Relaxed structures from a DFT study of interstitial C near the interface of SiO2 on the polar faces of 4H-SiC

They can include metastable forms and reference structures, such as a clean host or a free molecule. Learned potentials proposed many of the starting structures, and made any amorphous part.

A periodic cell (C92H8O63Si120), relaxed in r2SCAN:
283
Lattice="11.0972 0 0 -0.4268 11.089 0 -0.8096 0.6209 25.9901" pbc="T T T"
C 4.072 4.613 0.495
C 4.938 1.614 0.628
C 3.18 7.601 0.609
C 10.859 0.087 0.74
C 7.971 1.017 0.715
C 1.895 2.359 0.74
C 0.98 5.279 0.712
C 6.169 6.839 0.678
C 8.285 9.003 0.68
C 2.325 10.536 0.736
C 10.024 3.028 0.766
C 7.044 3.867 0.755
C 9.192 6.044 0.798
C 0.188 8.264 0.781
C 5.313 9.792 0.761
Si 3.634 2.876 1.218
Si 2.763 5.83 1.155
Si 7.043 10.297 1.249
Si 6.606 2.152 1.323
Si 5.75 5.107 1.276
Si 7.863 7.298 1.335
Si 4.889 8.059 1.309
Si 1.9 8.793 1.319
Si 4.042 11.019 1.337
Si 1.467 0.637 1.357
Si 0.615 3.555 1.366
Si 8.748 4.296 1.371
Si -0.217 6.562 1.42
Si 9.991 9.476 1.358
Si 9.644 1.34 1.473
C 3.63 2.875 3.143
C 2.761 5.818 3.11
C 1.476 0.644 3.238
C 6.608 2.129 3.21
C 0.63 3.585 3.246
C 8.749 4.337 3.243
C 5.742 5.088 3.176
C 7.885 7.297 3.22
C 4.892 8.042 3.191
C 1.908 8.778 3.206
C 10.009 9.498 3.243
C 7.046 10.287 3.17
C 4.044 11.008 3.216
C 9.616 1.363 3.308
C -0.213 6.548 3.274
Si 6.184 0.405 3.831
Si 3.192 1.154 3.83
Si 5.322 3.364 3.818
Si 2.352 4.101 3.806
Si 7.45 5.572 3.842
Si 4.46 6.314 3.806
Si 1.506 7.045 3.835
Si 6.601 8.549 3.821
Si 3.613 9.269 3.826
Si 0.222 1.872 3.906
Si 8.318 2.611 3.862
Si 10.459 4.82 3.879
Si 9.592 7.782 3.877
Si 0.628 10.003 3.864
Si 8.736 10.729 3.883
C 6.18 0.396 5.721
C 3.193 1.146 5.729
C 8.327 2.616 5.736
C 5.329 3.36 5.717
C 2.358 4.098 5.721
C 7.455 5.575 5.738
C 4.466 6.312 5.714
C 1.503 7.041 5.733
C 6.598 8.546 5.726
C 3.609 9.25 5.705
C 0.215 1.875 5.785
C 10.463 4.825 5.76
C 9.595 7.787 5.763
C 0.632 10.008 5.764
C 8.734 10.737 5.768
Si 6.62 2.128 6.325
Si 4.034 10.964 6.31
Si 1.496 0.65 6.397
Si 9.592 1.379 6.381
Si 3.63 2.865 6.365
Si 0.659 3.603 6.383
Si 8.749 4.343 6.361
Si 5.74 5.085 6.354
Si 2.776 5.814 6.377
Si -0.204 6.554 6.364
Si 7.873 7.309 6.358
Si 4.89 8.036 6.352
Si 1.914 8.765 6.37
Si 10.019 9.514 6.393
Si 7.022 10.264 6.384
C 6.635 2.136 8.192
C 8.758 4.349 8.238
C 5.737 5.091 8.248
C -0.202 6.562 8.243
C 7.867 7.324 8.238
C 4.015 10.916 8.16
C 1.491 0.658 8.297
C 9.588 1.383 8.261
C 3.662 2.836 8.272
C 0.679 3.601 8.272
C 2.775 5.804 8.283
C 4.889 8.031 8.252
C 1.903 8.759 8.263
C 10.015 9.526 8.281
C 7.014 10.28 8.285
Si 4.965 1.514 8.723
Si 7.021 3.856 8.826
Si 9.174 6.109 8.827
Si 7.873 0.928 8.921
Si 10.063 3.098 8.856
Si 4.05 4.563 8.935
Si 1.065 5.327 8.917
Si 6.167 6.814 8.887
Si 3.189 7.538 8.912
Si 0.195 8.281 8.898
Si 8.294 9.046 8.903
Si 5.303 9.757 8.89
Si 2.324 10.486 8.89
Si -0.657 11.261 8.911
Si 1.967 2.377 8.954
C 4.82 1.189 10.463
C 10.068 3.111 10.726
C 7.072 3.953 10.674
C 9.175 6.156 10.682
C 1.048 5.344 10.836
C 6.162 6.835 10.79
C 3.171 7.565 10.828
C 0.155 8.279 10.793
C 8.27 9.076 10.8
C 5.284 9.745 10.807
C 2.213 10.435 10.788
C -0.679 11.286 10.808
C 7.859 0.981 10.851
C 1.943 2.407 10.891
C 4.029 4.635 10.867
Si 8.787 4.411 11.124
Si 1.462 0.665 11.432
C 5.013 2.175 11.367
Si 5.781 5.11 11.409
Si -0.263 6.57 11.413
Si 7.874 7.323 11.393
Si 1.835 8.757 11.431
Si 9.993 9.553 11.403
Si 6.979 10.318 11.441
Si 3.881 10.836 11.43
Si 9.592 1.443 11.47
Si 0.609 3.627 11.489
Si 2.745 5.865 11.485
Si 4.887 8.041 11.466
Si 6.787 2.367 11.568
Si 3.497 3.049 11.775
C 8.747 4.36 12.855
C 1.468 0.69 13.292
C 5.809 5.098 13.301
C -0.292 6.559 13.319
C 7.889 7.294 13.292
C 1.855 8.811 13.308
C 9.998 9.578 13.275
C 7 10.304 13.332
C 0.552 3.651 13.447
C 2.759 5.884 13.404
C 4.902 8.073 13.412
C 3.993 11.015 13.361
C 9.587 1.474 13.458
C 6.668 2.226 13.5
C 3.518 3.004 13.688
Si 7.638 5.465 13.822
Si 10.197 4.828 13.885
Si 4.536 6.323 13.948
Si 1.403 7.103 13.935
Si 9.581 7.837 13.863
Si 0.596 10.06 13.909
Si 8.712 10.799 13.943
Si 6.155 0.455 13.962
Si 3.143 1.163 14.011
Si 0.224 1.893 14.019
Si 8.39 2.917 13.96
Si 6.645 8.549 13.969
Si 3.537 9.239 14.036
Si 5.353 3.453 14.061
Si 2.188 4.254 14.165
C 8.743 4.464 15.187
H 1.233 7.195 15.379
O 9.517 7.968 15.495
O 5.985 0.433 15.581
O 2.956 0.959 15.635
O 4.764 6.208 15.58
O 6.966 8.583 15.604
O 0.622 10.216 15.56
O 8.706 10.539 15.577
O 0.441 1.683 15.679
O 5.562 3.695 15.681
O 1.834 4.592 15.747
O 3.312 8.973 15.656
Si 8.461 9.027 16.146
Si 1.508 0.54 16.253
H 8.726 4.521 16.272
Si 5.154 4.981 16.576
Si 6.195 0.759 17.138
H 10.399 1.812 17.111
Si 3.076 8.293 17.126
Si 2.34 5.201 17.166
O 2.412 6.812 17.152
O 7.43 1.789 17.292
O 3.822 4.603 17.409
O 6.213 5.381 17.723
O 8.724 8.972 17.715
O 4.869 1.468 17.761
O 4.545 8.2 17.778
O 1.607 0.447 17.857
O 6.075 10.425 17.865
O 9.995 1.575 17.957
O 2.115 9.174 18.083
Si 8.571 2.17 18.377
O 1.475 4.647 18.413
O 8.659 3.793 18.523
Si 5.563 9.094 18.642
O 8.911 6.493 18.707
Si 8.365 8.003 18.954
Si 1.462 10.363 18.966
O 6.755 8.097 19.082
Si 4.54 2.238 19.153
O 2.976 2.623 19.273
Si 5.851 5.077 19.312
O 5.47 3.512 19.407
Si 8.67 5.09 19.497
Si 1.873 3.715 19.692
O 0.049 10.013 19.653
O 8.132 1.453 19.764
H 4.794 5.943 19.826
O 4.806 9.59 19.965
O 0.52 2.996 20.222
O 7.208 5.251 20.18
O 2.471 10.717 20.204
O 4.948 1.196 20.312
O 9.034 8.593 20.286
O 9.791 4.876 20.634
Si 4.032 10.797 20.683
Si 10.078 9.698 20.823
O 2.442 4.631 20.931
Si 8.651 1.173 21.265
Si -0.536 3.612 21.301
O 9.246 11.001 21.303
O 9.491 2.489 21.718
O 1.05 6.7 21.753
O -0.241 9.031 22.078
O 7.34 0.928 22.201
Si 1.637 5.25 22.2
O 4.509 10.673 22.226
O 0.381 4.233 22.509
Si 0.188 7.64 22.753
Si 5.622 11.517 23.066
O 9.961 6.792 23.193
O 2.511 5.52 23.535
O 5.234 1.568 23.836
O 1.135 7.915 24.043
O 8.84 4.444 24.084
O 4.085 3.685 24.199
O 2.625 1.561 24.346
O 9.784 2.015 24.298
O 5.084 5.965 24.295
O 3.942 8.157 24.25
O 6.682 8.227 24.255
O 2.403 10.097 24.318
O 8.713 10.358 24.31
O 6.165 10.633 24.292
O 0.007 11.21 24.312
Si 9.594 5.863 24.458
Si 3.678 5.162 24.604
Si 4.072 2.192 24.737
Si 5.329 7.49 24.8
Si 2.449 8.541 24.751
Si 7.323 9.649 24.817
Si 1.506 11.295 24.884
Si 9.641 11.605 24.866
Si 8.813 3.103 25.028
O 7.465 2.114 25.306
O -0.089 5.65 25.271
O 8.55 6.747 25.339
H 1.003 2.993 25.635
H 6.268 4.481 25.651
H -0.647 8.836 25.676
H 4.472 10.423 25.658

A periodic cell (C92H8O63Si120), relaxed in r2SCAN:
283
Lattice="11.0972 0 0 -0.4268 11.089 0 -0.8096 0.6209 25.9901" pbc="T T T"
C 4.072 4.613 0.495
C 4.938 1.614 0.628
C 3.179 7.601 0.609
C 10.859 0.087 0.74
C 7.971 1.017 0.715
C 1.895 2.359 0.74
C 0.98 5.279 0.712
C 6.169 6.839 0.678
C 8.285 9.003 0.68
C 2.325 10.536 0.736
C 10.024 3.029 0.766
C 7.044 3.868 0.755
C 9.192 6.044 0.798
C 0.188 8.264 0.781
C 5.313 9.792 0.761
Si 3.634 2.876 1.218
Si 2.763 5.83 1.155
Si 7.044 10.297 1.249
Si 6.606 2.152 1.323
Si 5.751 5.108 1.276
Si 7.863 7.298 1.335
Si 4.889 8.06 1.309
Si 1.9 8.793 1.319
Si 4.042 11.019 1.337
Si 1.467 0.637 1.357
Si 0.615 3.556 1.366
Si 8.748 4.296 1.371
Si -0.217 6.562 1.42
Si 9.991 9.476 1.358
Si 9.644 1.34 1.473
C 3.63 2.875 3.143
C 2.761 5.818 3.11
C 1.476 0.644 3.238
C 6.608 2.129 3.21
C 0.63 3.585 3.246
C 8.749 4.337 3.244
C 5.742 5.089 3.176
C 7.886 7.297 3.22
C 4.892 8.042 3.191
C 1.908 8.778 3.206
C 10.009 9.498 3.243
C 7.047 10.287 3.17
C 4.044 11.009 3.216
C 9.616 1.363 3.308
C -0.213 6.548 3.274
Si 6.184 0.405 3.831
Si 3.192 1.155 3.83
Si 5.322 3.364 3.818
Si 2.352 4.101 3.806
Si 7.45 5.572 3.842
Si 4.46 6.314 3.806
Si 1.506 7.045 3.835
Si 6.601 8.549 3.821
Si 3.613 9.269 3.826
Si 0.222 1.872 3.906
Si 8.318 2.612 3.862
Si 10.459 4.82 3.879
Si 9.592 7.782 3.877
Si 0.628 10.003 3.864
Si 8.736 10.729 3.883
C 6.18 0.396 5.721
C 3.193 1.146 5.729
C 8.327 2.617 5.736
C 5.329 3.36 5.717
C 2.358 4.098 5.721
C 7.455 5.575 5.738
C 4.466 6.312 5.714
C 1.503 7.042 5.733
C 6.598 8.546 5.726
C 3.609 9.25 5.705
C 0.215 1.875 5.785
C 10.463 4.826 5.76
C 9.595 7.787 5.763
C 0.632 10.008 5.764
C 8.734 10.737 5.768
Si 6.62 2.128 6.325
Si 4.034 10.964 6.31
Si 1.496 0.65 6.397
Si 9.592 1.379 6.381
Si 3.63 2.865 6.365
Si 0.66 3.603 6.383
Si 8.749 4.343 6.361
Si 5.74 5.085 6.355
Si 2.776 5.814 6.377
Si -0.204 6.555 6.364
Si 7.873 7.31 6.358
Si 4.89 8.036 6.352
Si 1.914 8.765 6.37
Si 10.019 9.514 6.393
Si 7.022 10.264 6.384
C 6.635 2.136 8.192
C 8.758 4.349 8.238
C 5.737 5.091 8.248
C -0.202 6.562 8.243
C 7.867 7.324 8.238
C 4.015 10.916 8.16
C 1.491 0.658 8.297
C 9.588 1.384 8.261
C 3.662 2.836 8.272
C 0.679 3.601 8.272
C 2.775 5.804 8.283
C 4.889 8.031 8.252
C 1.903 8.76 8.263
C 10.015 9.526 8.281
C 7.014 10.28 8.285
Si 4.965 1.514 8.723
Si 7.021 3.856 8.826
Si 9.174 6.109 8.827
Si 7.873 0.928 8.921
Si 10.063 3.098 8.856
Si 4.05 4.563 8.935
Si 1.065 5.327 8.917
Si 6.168 6.814 8.887
Si 3.189 7.538 8.912
Si 0.195 8.282 8.898
Si 8.294 9.046 8.903
Si 5.303 9.757 8.89
Si 2.324 10.486 8.89
Si -0.657 11.261 8.911
Si 1.967 2.377 8.954
C 4.82 1.189 10.463
C 10.068 3.111 10.726
C 7.072 3.954 10.674
C 9.175 6.157 10.682
C 1.048 5.344 10.836
C 6.162 6.835 10.79
C 3.171 7.565 10.828
C 0.155 8.28 10.793
C 8.27 9.077 10.8
C 5.284 9.746 10.807
C 2.213 10.435 10.788
C -0.679 11.286 10.808
C 7.86 0.981 10.851
C 1.943 2.408 10.891
C 4.029 4.635 10.867
Si 8.787 4.411 11.124
Si 1.462 0.665 11.432
C 5.013 2.175 11.367
Si 5.781 5.111 11.409
Si -0.263 6.57 11.413
Si 7.874 7.323 11.393
Si 1.835 8.757 11.431
Si 9.993 9.553 11.403
Si 6.979 10.318 11.441
Si 3.881 10.837 11.43
Si 9.593 1.443 11.47
Si 0.609 3.627 11.489
Si 2.745 5.865 11.485
Si 4.887 8.042 11.466
Si 6.787 2.367 11.568
Si 3.497 3.049 11.775
C 8.746 4.36 12.855
C 1.468 0.69 13.292
C 5.809 5.098 13.301
C -0.292 6.559 13.319
C 7.889 7.295 13.292
C 1.855 8.811 13.308
C 9.998 9.578 13.275
C 7 10.304 13.332
C 0.552 3.651 13.447
C 2.759 5.884 13.405
C 4.902 8.073 13.412
C 3.993 11.015 13.361
C 9.587 1.474 13.458
C 6.668 2.226 13.5
C 3.518 3.004 13.688
Si 7.638 5.465 13.822
Si 10.197 4.828 13.885
Si 4.536 6.323 13.949
Si 1.403 7.103 13.935
Si 9.581 7.837 13.863
Si 0.596 10.06 13.909
Si 8.713 10.799 13.943
Si 6.155 0.455 13.962
Si 3.144 1.163 14.011
Si 0.224 1.893 14.019
Si 8.39 2.917 13.96
Si 6.645 8.549 13.969
Si 3.537 9.239 14.036
Si 5.353 3.453 14.061
Si 2.188 4.254 14.165
C 8.743 4.464 15.187
H 1.233 7.195 15.379
O 9.517 7.968 15.495
O 5.985 0.433 15.581
O 2.956 0.959 15.635
O 4.764 6.208 15.58
O 6.966 8.583 15.604
O 0.623 10.216 15.561
O 8.706 10.539 15.577
O 0.441 1.683 15.679
O 5.562 3.695 15.681
O 1.834 4.592 15.747
O 3.313 8.973 15.656
Si 8.462 9.027 16.146
Si 1.508 0.54 16.253
H 8.726 4.521 16.272
Si 5.154 4.981 16.576
Si 6.195 0.759 17.138
H 10.398 1.81 17.11
Si 3.076 8.293 17.126
Si 2.34 5.201 17.166
O 2.412 6.812 17.152
O 7.43 1.789 17.292
O 3.822 4.603 17.409
O 6.213 5.381 17.723
O 8.724 8.973 17.715
O 4.869 1.468 17.76
O 4.545 8.2 17.778
O 1.607 0.447 17.857
O 6.075 10.425 17.865
O 9.995 1.574 17.957
O 2.115 9.174 18.083
Si 8.571 2.17 18.377
O 1.475 4.648 18.414
O 8.66 3.793 18.523
Si 5.563 9.094 18.642
O 8.911 6.493 18.707
Si 8.365 8.003 18.954
Si 1.462 10.363 18.966
O 6.755 8.097 19.082
Si 4.541 2.238 19.153
O 2.976 2.623 19.273
Si 5.851 5.077 19.312
O 5.47 3.512 19.407
Si 8.671 5.09 19.497
Si 1.873 3.715 19.692
O 0.049 10.013 19.653
O 8.132 1.453 19.764
H 4.794 5.943 19.826
O 4.806 9.589 19.965
O 0.521 2.996 20.222
O 7.208 5.251 20.18
O 2.471 10.718 20.204
O 4.949 1.196 20.312
O 9.034 8.593 20.286
O 9.791 4.876 20.634
Si 4.032 10.797 20.683
Si 10.078 9.698 20.823
O 2.442 4.631 20.931
Si 8.651 1.173 21.265
Si -0.536 3.612 21.301
O 9.246 11.001 21.303
O 9.491 2.489 21.718
O 1.051 6.7 21.753
O -0.241 9.031 22.078
O 7.34 0.928 22.201
Si 1.637 5.25 22.2
O 4.509 10.673 22.226
O 0.381 4.233 22.509
Si 0.188 7.64 22.753
Si 5.622 11.517 23.066
O 9.962 6.792 23.193
O 2.511 5.52 23.535
O 5.234 1.568 23.836
O 1.136 7.916 24.043
O 8.84 4.444 24.084
O 4.085 3.686 24.199
O 2.625 1.561 24.346
O 9.784 2.015 24.298
O 5.084 5.966 24.295
O 3.942 8.157 24.25
O 6.683 8.227 24.255
O 2.403 10.097 24.318
O 8.713 10.358 24.31
O 6.165 10.633 24.292
O 0.007 11.21 24.312
Si 9.594 5.863 24.458
Si 3.678 5.162 24.604
Si 4.072 2.193 24.737
Si 5.329 7.49 24.8
Si 2.449 8.541 24.751
Si 7.323 9.649 24.817
Si 1.506 11.296 24.884
Si 9.641 11.605 24.866
Si 8.813 3.103 25.028
O 7.465 2.114 25.306
O -0.089 5.65 25.271
O 8.55 6.747 25.339
H 1.003 2.993 25.635
H 6.268 4.481 25.651
H -0.647 8.836 25.676
H 4.472 10.423 25.658

A periodic cell (C92H8O63Si120), relaxed in r2SCAN:
283
Lattice="11.0972 0 0 -0.4268 11.089 0 -0.8096 0.6209 25.9901" pbc="T T T"
C 4.058 4.609 0.499
C 4.924 1.612 0.633
C 3.168 7.595 0.605
C 10.845 0.086 0.747
C 7.958 1.016 0.717
C 1.882 2.359 0.749
C 0.968 5.277 0.717
C 6.162 6.829 0.673
C 8.273 8.997 0.679
C 2.31 10.534 0.736
C 10.012 3.027 0.774
C 7.032 3.864 0.759
C 9.178 6.037 0.805
C 0.168 8.257 0.768
C 5.3 9.789 0.758
Si 3.621 2.873 1.228
Si 2.75 5.826 1.159
Si 7.032 10.293 1.243
Si 6.592 2.151 1.326
Si 5.738 5.101 1.281
Si 7.851 7.293 1.336
Si 4.883 8.05 1.296
Si 1.878 8.786 1.301
Si 4.027 11.016 1.338
Si 1.453 0.636 1.362
Si 0.602 3.556 1.376
Si 8.734 4.289 1.383
Si -0.232 6.559 1.422
Si 9.977 9.472 1.355
Si 9.627 1.341 1.481
C 2.746 5.814 3.119
C 1.459 0.646 3.245
C 6.589 2.128 3.212
C 3.614 2.87 3.161
C 5.727 5.077 3.185
C 7.873 7.292 3.222
C 4.889 8.026 3.17
C 1.879 8.77 3.18
C 9.996 9.495 3.239
C 7.04 10.282 3.162
C 4.029 10.999 3.22
C 9.594 1.368 3.318
C 0.615 3.589 3.256
C 8.729 4.329 3.258
C -0.23 6.546 3.277
Si 6.184 0.402 3.816
Si 3.172 1.15 3.844
Si 5.304 3.354 3.84
Si 2.337 4.098 3.825
Si 7.433 5.569 3.849
Si 4.448 6.306 3.808
Si 1.488 7.045 3.837
Si 6.591 8.546 3.815
Si 3.591 9.232 3.775
Si 0.2 1.878 3.912
Si 8.285 2.607 3.889
Si 10.438 4.821 3.888
Si 9.578 7.782 3.878
Si 0.614 10.002 3.857
Si 8.729 10.729 3.881
C 3.583 9.172 5.622
C 6.189 0.383 5.7
C 5.305 3.347 5.749
C 2.344 4.095 5.747
C 7.436 5.576 5.745
C 4.458 6.301 5.716
C 1.482 7.049 5.739
C 6.593 8.546 5.724
C 3.181 1.12 5.768
C 0.186 1.892 5.786
C 8.268 2.609 5.778
C 10.432 4.833 5.77
C 9.582 7.793 5.764
C 0.62 10.013 5.756
C 8.738 10.742 5.763
Si 4.035 10.869 6.153
Si 4.889 8.022 6.341
Si 1.453 0.656 6.402
Si 9.563 1.388 6.39
Si 6.551 2.097 6.399
Si 3.618 2.854 6.417
Si 0.632 3.619 6.389
Si 8.716 4.342 6.378
Si 5.728 5.079 6.366
Si 2.761 5.83 6.383
Si -0.223 6.563 6.371
Si 7.867 7.31 6.363
Si 1.903 8.78 6.364
Si 10.017 9.519 6.395
Si 7.041 10.259 6.385
C 4.4 10.657 7.89
C 7.878 7.327 8.243
C 4.922 8.022 8.25
C 1.328 0.736 8.286
C 9.526 1.422 8.266
C 6.537 2.107 8.307
C 3.59 2.94 8.328
C 0.63 3.657 8.271
C 8.723 4.36 8.258
C 5.728 5.095 8.256
C 2.755 5.891 8.286
C -0.211 6.595 8.251
C 1.92 8.853 8.27
C 10.048 9.537 8.284
C 7.166 10.265 8.284
C 4.096 0.287 8.772
Si 9.168 6.116 8.84
Si 7.86 0.927 8.948
Si 10.028 3.124 8.868
Si 6.994 3.853 8.865
Si 4.016 4.662 8.941
Si 1.053 5.373 8.922
Si 6.186 6.806 8.896
Si 3.204 7.623 8.925
Si 0.216 8.312 8.904
Si 8.37 9.029 8.917
Si 5.533 9.691 8.89
Si 10.351 11.297 8.92
Si 1.88 2.433 8.95
Si 2.079 10.606 8.983
Si 4.873 1.836 9.178
C 10.047 3.123 10.734
C 6.99 3.883 10.721
C 9.165 6.142 10.692
C 1.051 5.376 10.837
C 6.169 6.857 10.797
C 3.192 7.619 10.835
C 0.195 8.321 10.802
C 8.307 9.064 10.814
C 5.331 9.823 10.791
C -0.695 11.307 10.82
C 7.865 0.96 10.864
C 1.905 2.443 10.866
C 4.028 4.664 10.855
C 2.261 10.556 10.86
C 4.896 1.787 11.044
Si 8.734 4.385 11.138
Si 5.768 5.127 11.421
Si -0.258 6.591 11.417
Si 7.885 7.324 11.409
Si 10.014 9.57 11.421
Si 4.015 11.059 11.427
Si 1.439 0.72 11.458
Si 9.575 1.459 11.488
Si 6.627 2.225 11.548
Si 0.598 3.657 11.485
Si 2.758 5.895 11.48
Si 4.906 8.102 11.468
Si 1.884 8.828 11.458
Si 7.027 10.309 11.462
Si 3.583 2.979 11.591
C 8.736 4.367 12.864
C 1.463 0.716 13.309
C 5.811 5.113 13.305
C -0.288 6.57 13.321
C 7.898 7.301 13.306
C 1.87 8.828 13.328
C 10.014 9.59 13.293
C 7.019 10.308 13.35
C 0.558 3.665 13.442
C 2.774 5.9 13.391
C 4.917 8.092 13.415
C 4.016 11.012 13.392
C 9.582 1.488 13.472
C 6.637 2.216 13.467
C 3.564 2.972 13.536
Si 7.635 5.473 13.833
Si 8.364 2.917 13.946
Si 10.194 4.834 13.886
Si 4.548 6.339 13.948
Si 1.413 7.11 13.933
Si 9.592 7.847 13.874
Si 0.611 10.079 13.922
Si 6.159 0.452 13.989
Si 3.161 1.175 13.989
Si 0.221 1.914 14.035
Si 5.345 3.451 14.018
Si 6.658 8.557 13.983
Si 3.556 9.257 14.046
Si 8.725 10.809 13.961
Si 2.233 4.24 14.091
C 8.729 4.459 15.191
H 1.24 7.18 15.379
O 9.531 7.975 15.506
O 6.027 0.424 15.606
O 2.962 1.034 15.623
O 5.511 3.676 15.648
O 4.78 6.212 15.581
O 6.979 8.588 15.619
O 0.655 10.245 15.57
O 8.724 10.546 15.593
O 0.435 1.703 15.697
O 1.96 4.534 15.702
O 3.329 8.974 15.667
Si 8.475 9.034 16.158
Si 1.53 0.576 16.255
H 8.713 4.51 16.276
Si 5.172 4.97 16.561
H 10.402 1.782 17.123
Si 2.378 5.178 17.136
O 2.422 6.794 17.13
Si 3.079 8.282 17.127
Si 6.212 0.754 17.161
O 7.438 1.795 17.312
O 3.862 4.619 17.441
O 6.257 5.34 17.694
O 8.738 8.977 17.727
O 4.878 1.46 17.77
O 4.542 8.196 17.796
O 1.641 0.454 17.857
O 6.086 10.42 17.89
O 10.002 1.549 17.974
O 2.103 9.153 18.083
Si 8.586 2.167 18.391
O 1.485 4.617 18.363
O 8.695 3.789 18.528
O 8.933 6.493 18.708
Si 5.571 9.084 18.655
Si 8.376 7.999 18.958
Si 1.47 10.357 18.961
O 6.766 8.082 19.079
Si 4.551 2.233 19.161
O 2.988 2.623 19.28
Si 5.872 5.064 19.286
O 5.488 3.502 19.415
Si 8.689 5.09 19.496
Si 1.876 3.717 19.669
O 0.054 10.026 19.655
O 8.134 1.459 19.779
H 4.819 5.944 19.781
O 4.825 9.577 19.986
O 0.524 3.002 20.207
O 7.222 5.247 20.165
O 2.484 10.701 20.199
O 4.955 1.189 20.319
O 9.041 8.592 20.291
O 9.799 4.878 20.644
Si 4.041 10.788 20.688
Si 10.083 9.702 20.823
O 2.434 4.652 20.9
Si 8.655 1.174 21.276
Si -0.526 3.609 21.297
O 9.244 10.998 21.31
O 9.506 2.486 21.724
O 1.039 6.701 21.748
O -0.239 9.034 22.081
O 7.343 0.933 22.215
Si 1.639 5.254 22.185
O 4.508 10.674 22.235
O 0.396 4.225 22.504
Si 0.179 7.638 22.752
Si 5.62 11.52 23.073
O 9.952 6.793 23.198
O 2.514 5.524 23.52
O 5.228 1.568 23.846
O 1.129 7.906 24.042
O 8.835 4.44 24.086
O 4.068 3.681 24.202
O 2.616 1.556 24.346
O 9.773 2.014 24.305
O 5.077 5.958 24.294
O 3.936 8.153 24.25
O 6.675 8.223 24.25
O 2.39 10.091 24.32
O 8.704 10.356 24.314
O 6.158 10.633 24.299
O -0.005 11.209 24.315
Si 9.585 5.86 24.461
Si 3.668 5.16 24.602
Si 4.06 2.189 24.741
Si 2.441 8.534 24.748
Si 5.324 7.482 24.796
Si 7.314 9.645 24.816
Si 1.495 11.292 24.884
Si 9.63 11.604 24.871
Si 8.803 3.103 25.033
O 7.453 2.117 25.311
O -0.099 5.649 25.276
O 8.532 6.733 25.345
H 0.992 2.997 25.644
H 6.26 4.481 25.655
H -0.682 8.822 25.664
H 4.457 10.427 25.656
